Relaxed surfaces of FeAlO3 (R-3)

Miller indices refer to the conventional cell with roughly a = 5.0 Å, c = 13.6 Å. A slab's termination, or an adsorbate's site, needn't be the most stable one. Unless it was free, the lattice is the bulk crystal's, which may come from another functional.

A (0001) slab (4 Al, 4 Fe and 12 O atoms), relaxed in r2SCAN:
20
Lattice="4.9052 0 0 -2.4526 4.248 0 0 0 22.3794" pbc="T T F"
Fe 0 0 7.556
O 1.779 0.03 7.877
O 3.99 1.525 7.877
O 1.59 2.693 7.877
Al 0 2.832 8.786
Al 2.453 1.416 8.989
O 0.806 1.537 9.988
O -1.525 2.781 9.988
O 0.719 4.178 9.988
Fe 0 0 10.854
Fe 0 2.832 11.525
O 1.525 0.051 12.391
O 4.099 1.295 12.391
O 1.734 2.902 12.391
Al 2.453 1.416 13.391
Al 0 0 13.593
O 3.316 0.139 14.503
O 0.915 1.307 14.503
O 3.127 2.802 14.503
Fe 0 2.832 14.823

A (0001) slab with CO added as an adsorbate (4 Al, 1 C, 4 Fe and 13 O atoms), relaxed in r2SCAN with the first 11 atoms held:
22
Lattice="4.9052 0 0 -2.4526 4.248 0 0 0 22.3794" pbc="T T F"
Fe 0 0 6.306
O 1.779 0.03 6.627
O 3.99 1.525 6.627
O 1.59 2.693 6.627
Al 0 2.832 7.536
Al 2.453 1.416 7.739
O 0.806 1.537 8.738
O -1.525 2.781 8.738
O 0.719 4.178 8.738
Fe 0 0 9.604
Fe 0 2.832 10.275
O 1.502 0.057 11.129
O 4.113 1.258 11.123
O 1.739 2.851 11.123
Al 2.503 1.401 12.076
Al 2.389 4.174 12.298
O 3.263 0.111 13.21
O 3.123 2.794 13.239
O 0.852 1.304 13.291
Fe -0.347 3.37 14.25
C 1.04 1.036 14.597
O 0.568 1.901 15.363

A (0001) slab with CO added as an adsorbate (4 Al, 1 C, 4 Fe and 13 O atoms), relaxed in r2SCAN with the first 11 atoms held:
22
Lattice="4.9052 0 0 -2.4526 4.248 0 0 0 22.3794" pbc="T T F"
Fe 0 0 6.306
O 1.779 0.03 6.627
O 3.99 1.525 6.627
O 1.59 2.693 6.627
Al 0 2.832 7.536
Al 2.453 1.416 7.739
O 0.806 1.537 8.738
O -1.525 2.781 8.738
O 0.719 4.178 8.738
Fe 0 0 9.604
Fe 0 2.832 10.275
O 1.522 0.057 11.134
O 4.093 1.288 11.133
O 1.745 2.901 11.131
Al 2.454 1.418 12.116
Al 2.451 4.243 12.326
O 3.299 0.116 13.238
O 0.898 1.329 13.234
O 3.147 2.803 13.253
Fe -0.005 2.833 13.734
C 0.594 2.683 15.758
O 1.251 2.529 16.662

A (0001) slab (4 Al, 4 Fe and 12 O atoms), relaxed in HSE06+D4 with the first 11 atoms held:
20
Lattice="4.9052 0 0 -2.4526 4.248 0 0 0 22.3794" pbc="T T F"
Fe 0 0 6.306
O 1.779 0.03 6.627
O 3.99 1.525 6.627
O 1.59 2.693 6.627
Al 0 2.832 7.536
Al 2.453 1.416 7.739
O 0.806 1.537 8.738
O -1.525 2.781 8.738
O 0.719 4.178 8.738
Fe 0 0 9.604
Fe 0 2.832 10.275
O 1.522 0.05 11.122
O 4.101 1.293 11.122
O 1.735 2.905 11.122
Al 2.453 1.416 12.114
Al 0 0 12.322
O 3.314 0.138 13.225
O 0.916 1.309 13.225
O 3.128 2.801 13.225
Fe 0 2.832 13.515

A (0001) slab with CO added as an adsorbate (4 Al, 1 C, 4 Fe and 13 O atoms), relaxed in HSE06+D4 with the first 11 atoms held:
22
Lattice="4.9052 0 0 -2.4526 4.248 0 0 0 22.3794" pbc="T T F"
Fe 0 0 6.306
O 1.779 0.03 6.627
O 3.99 1.525 6.627
O 1.59 2.693 6.627
Al 0 2.832 7.536
Al 2.453 1.416 7.739
O 0.806 1.537 8.738
O -1.525 2.781 8.738
O 0.719 4.178 8.738
Fe 0 0 9.604
Fe 0 2.832 10.275
O 1.498 0.058 11.107
O 4.114 1.255 11.1
O 1.742 2.854 11.098
Al 2.504 1.403 12.045
Al 2.387 4.174 12.273
O 3.262 0.112 13.176
O 3.12 2.794 13.207
O 0.851 1.305 13.254
Fe -0.342 3.362 14.195
C 1.04 1.033 14.548
O 0.571 1.894 15.314
